Relaxed structures: InAs0.6875P0.3125/InAs0.125P0.875 on InAs0.5P0.5(110)

Each layer is strained to the substrate's lattice, and an alloy is one quasirandom cell.

Bulk InAs0.6875P0.3125, strained in its (110) plane (11 As, 16 In and 5 P atoms), relaxed in r2SCAN+rVV10:
32
Lattice="8.4655 0 0 0 11.972 0 0 0 8.5536" pbc="T T T"
In 4.233 6.043 1.019
In 8.423 11.964 1.021
As 2.12 4.484 1.053
As 6.345 4.485 1.053
In 0.001 6.014 1.067
As 2.113 10.47 1.055
P 6.352 10.467 1.054
In 4.275 11.938 1.067
As 8.459 1.449 3.216
As 4.239 1.454 3.217
In 2.119 2.985 3.207
In 6.346 2.995 3.213
As 4.242 7.511 3.213
As 8.456 7.516 3.214
In 6.352 9.069 3.21
In 2.113 9.033 3.252
In 8.46 6.004 5.348
In 4.235 11.901 5.349
As 2.12 4.484 5.362
As 6.345 4.484 5.362
In 4.239 6.033 5.395
P 2.114 10.475 5.363
P 6.351 10.471 5.361
In 8.463 11.928 5.394
In 2.159 8.986 7.442
As 4.238 1.458 7.475
P 8.458 1.451 7.475
In 2.072 2.937 7.485
In 6.392 2.946 7.478
P 4.243 7.518 7.477
As 8.457 7.52 7.478
In 6.308 9.023 7.482

Bulk InAs0.125P0.875, strained in its (110) plane (2 As, 16 In and 14 P atoms), relaxed in r2SCAN+rVV10:
32
Lattice="8.4655 0 0 0 11.972 0 0 0 8.2852" pbc="T T T"
P 2.123 4.513 1.025
P 6.342 4.511 1.027
In 4.235 5.988 1.029
In 8.463 5.979 1.035
P 2.125 10.472 1.03
P 6.341 10.473 1.03
In 8.46 11.914 0.996
In 4.239 11.952 1.033
P 4.242 1.49 3.101
As 8.457 1.496 3.102
In 2.16 2.983 3.065
In 6.307 3.022 3.105
P 4.239 7.504 3.098
P 8.459 7.504 3.098
In 2.116 8.97 3.107
In 6.349 8.979 3.101
As 2.122 4.513 5.187
P 6.342 4.509 5.187
In 4.274 6.025 5.184
In 8.423 6.015 5.178
P 2.125 10.472 5.184
P 6.341 10.472 5.184
In 0 11.924 5.22
In 4.233 11.961 5.181
In 2.122 8.96 7.249
P 4.241 1.493 7.256
P 8.457 1.495 7.256
In 2.118 2.946 7.291
In 6.347 2.984 7.252
P 4.239 7.504 7.258
P 8.459 7.504 7.258
In 6.343 8.97 7.256

A superlattice of the two layers (26 As, 64 In and 38 P atoms), relaxed in r2SCAN:
128
Lattice="8.4655 0 0 0 11.972 0 0 0 33.6776" pbc="T T T"
In -0.001 6.039 1.028
In 4.28 11.968 1.018
In 8.418 0.006 1.05
As 2.117 4.491 1.077
As 6.349 4.49 1.054
In 4.233 6.041 1.053
As 2.114 10.483 1.061
P 6.351 10.478 1.079
As 4.238 1.458 3.197
As 8.46 1.458 3.243
In 2.118 2.995 3.228
In 6.347 3.002 3.218
As 4.241 7.522 3.236
As 8.457 7.525 3.197
In 6.35 9.082 3.229
In 2.115 9.05 3.263
In 8.46 6.016 5.34
In 4.235 11.914 5.344
As 2.121 4.495 5.378
As 6.345 4.493 5.368
In 4.239 6.043 5.412
P 2.114 10.485 5.376
P 6.351 10.481 5.377
In 8.462 11.937 5.413
As 4.238 1.468 7.476
P 8.458 1.462 7.489
In 2.071 2.947 7.497
In 6.392 2.958 7.489
P 4.243 7.527 7.491
As 8.457 7.526 7.478
In 2.158 8.996 7.455
In 6.309 9.032 7.492
In 8.423 0 9.583
As 2.121 4.494 9.617
As 6.345 4.494 9.622
In 0.001 6.025 9.627
In 4.232 6.053 9.582
As 2.113 10.477 9.624
P 6.352 10.477 9.613
In 4.275 11.949 9.626
As 4.24 1.462 11.781
As 8.459 1.46 11.771
In 2.12 2.992 11.768
In 6.346 3.007 11.786
As 4.243 7.522 11.773
As 8.455 7.527 11.776
In 2.114 9.045 11.825
In 6.351 9.082 11.766
As 2.12 4.492 13.918
As 6.346 4.488 13.945
In 4.236 6.041 13.95
In 8.462 6.016 13.913
P 2.113 10.486 13.94
P 6.353 10.483 13.914
In 4.235 11.919 13.922
In 8.463 11.949 13.949
P 0.002 1.47 16.032
P 4.233 7.508 16.035
In 2.162 9.006 16.03
In 6.304 9.006 16.012
As 4.231 1.478 16.058
In 2.072 2.978 16.062
In 6.394 2.971 16.086
As 0.001 7.511 16.059
P 2.125 4.507 18.109
P 6.341 4.506 18.134
In 4.234 5.986 18.104
P 2.126 10.46 18.132
P 6.341 10.462 18.111
In 0.001 11.9 18.076
In 0 5.951 18.179
In 4.234 11.921 18.186
P 4.244 1.486 20.224
As 8.457 1.488 20.181
In 2.163 2.973 20.152
In 6.306 3.012 20.207
P 4.24 7.493 20.183
P 8.458 7.495 20.219
In 2.115 8.952 20.202
In 6.351 8.965 20.187
As 2.121 4.502 22.278
P 6.342 4.5 22.289
In 4.274 6.014 22.275
In 8.422 6.003 22.29
P 2.125 10.462 22.277
P 6.341 10.462 22.274
In 0.001 11.915 22.305
In 4.233 11.948 22.292
P 8.457 1.483 24.35
In 6.347 2.971 24.349
In 2.121 8.951 24.344
P 4.241 1.485 24.361
In 2.117 2.935 24.383
P 4.239 7.497 24.352
P 8.459 7.497 24.364
In 6.344 8.962 24.352
P 2.123 4.504 26.407
P 6.343 4.503 26.404
In 4.234 5.978 26.41
In 8.464 5.967 26.421
P 2.125 10.464 26.409
P 6.341 10.463 26.418
In 4.238 11.941 26.42
In 8.46 11.906 26.382
P 4.241 1.483 28.483
As 8.458 1.487 28.493
In 2.16 2.977 28.452
In 6.307 3.009 28.478
P 4.238 7.493 28.484
P 8.46 7.494 28.482
In 2.116 8.957 28.483
In 6.349 8.965 28.491
As 2.122 4.506 30.58
P 6.341 4.505 30.552
In 4.276 6.017 30.576
In 8.42 6.004 30.56
P 2.126 10.461 30.556
P 6.34 10.462 30.577
In 0 11.903 30.609
In 4.233 11.943 30.554
P 4.25 1.476 32.618
P 8.448 1.478 32.646
In 6.346 2.958 32.591
P 4.249 7.515 32.648
P 8.45 7.513 32.624
In 2.117 8.939 32.61
In 2.119 2.904 32.659
In 6.348 8.987 32.67
